Orthorhombic Ca2MgAu2 from first principles

Ca2MgAu2 was modelled from Ca2MgRh2 (Immm; itself a constructed crystal) by replacing Rh by Au.

The DFT code relaxed the cell in PBEsol, with the DFT code's soft PAW datasets, plane waves to 420 eV, Gaussian smearing of 0.1 eV. A copy was also relaxed with the hybrid HSE06, the machine-learned potential PET-OMat-S and r2SCAN.

Computing times, on virtual CPUs of a shared AMD EPYC server
Method | k-points | One run
PBEsol | 10×10×10 | 51 s on 1 CPU
r2SCAN | 10×10×10 | 61 s on 1 CPU
HSE06 | 8×8×8 | 43 s on 8 CPUs
PET-OMat-S | n/a | under 1 s on 1 CPU
One run is the wall time to compute the 5-atom cell from scratch, at fixed geometry with those k-points, plus any analysis of its bands, orbitals and charges, which differs between methods.

HSE06 tends to make a metal's bands too wide and its moments too large, so a GGA is often nearer to measurement. The density of states is a broadened average over interpolated bands, and can be 20% or more from the value at the Fermi level itself.

The crystal is orthorhombic (Immm). Its primitive cell in POSCAR format:
Ca2MgAu2
1.0
-2.1715 3.1382 4.362
2.1715 -3.1382 4.362
2.1715 3.1382 -4.362
Mg Ca Au
1 2 2
Direct
0 0.5 0.5
0.2983 0.2983 0
0.7017 0.7017 0
0.2738 0 0.2738
0.7262 0 0.7262

Property | PBEsol | HSE06 | PET-OMat-S | r2SCAN
Formation energy (eV/atom) | −0.661 | −0.646 | −0.704 | −0.708
Volume per atom (Å³) | 23.78 | 24.97 | 24.97 | 24.39
Bulk modulus (GPa) | 55 | 49 | 50 | 54
Density of states at E_F (states/eV per atom) | 0.53 | 0.41 | n/a | 0.50
Shear modulus (GPa) | 22 | 15 | 21 | 21
Debye temperature from elasticity (K) | 205 | 175 | 205 | 203
Highest phonon at Γ (cm⁻¹) | 254 | 241 | 242 | 248

It has no band gap in PBEsol. It has none in HSE06 either.

At 0 K, PBEsol finds no imaginary vibration at the zone centre.